Relaxed structures from a DFT study of gaseous MoCl(NCMe)2; name: bis(acetonitrile)chloromolybdenum

They can include metastable forms and fragments. An ion may have rearranged or come apart. Learned potentials proposed many of the starting structures.

The neutral form of MoCl(NCMe)2 (4 C, 1 Cl, 6 H, 1 Mo and 2 N atoms, sextet), relaxed in ωB97X-D3(BJ):
14
pbc="F F F"
Mo -1.201 -1.193 0.433
Cl -0.544 -3.454 0.816
C 2.773 -2.509 0.141
C 2 -1.278 0.001
N 1.347 -0.333 -0.098
H 3.289 -2.739 -0.801
H 3.509 -2.401 0.949
H 2.061 -3.314 0.386
C -2.305 3.344 -0.394
C -2.013 1.939 -0.127
N -1.779 0.832 0.082
H -2.895 3.433 -1.318
H -2.878 3.772 0.441
H -1.365 3.901 -0.511

The cation of MoCl(NCMe)2 (4 C, 1 Cl, 6 H, 1 Mo and 2 N atoms, charge +1, quintet), relaxed in ωB97X-D3(BJ):
14
pbc="F F F"
Mo -1.546 -1.426 0.641
Cl -2.302 -3.466 1.295
C 3.046 -1.983 -0.054
C 1.629 -1.711 0.135
N 0.509 -1.509 0.287
H 3.501 -1.179 -0.651
H 3.538 -2.039 0.929
H 3.162 -2.943 -0.578
C -1.988 3.187 -0.443
C -1.791 1.779 -0.124
N -1.642 0.669 0.129
H -1.997 3.317 -1.535
H -2.948 3.524 -0.024
H -1.17 3.78 -0.007

The anion of MoCl(NCMe)2 (4 C, 1 Cl, 6 H, 1 Mo and 2 N atoms, charge -1, triplet), relaxed in ωB97X-D3(BJ):
14
pbc="F F F"
Mo -0.209 -2.523 1.102
Cl -0.402 -4.819 2.007
C -1.539 1.114 -0.545
C -0.718 -0.031 0.003
N -1.28 -1.155 0.475
H -2.269 1.471 0.204
H -0.909 1.97 -0.834
H -2.115 0.806 -1.436
C 1.71 0.935 -0.339
C 0.706 -0.109 0.093
N 1.077 -1.285 0.626
H 1.218 1.85 -0.706
H 2.37 1.22 0.499
H 2.36 0.557 -1.149
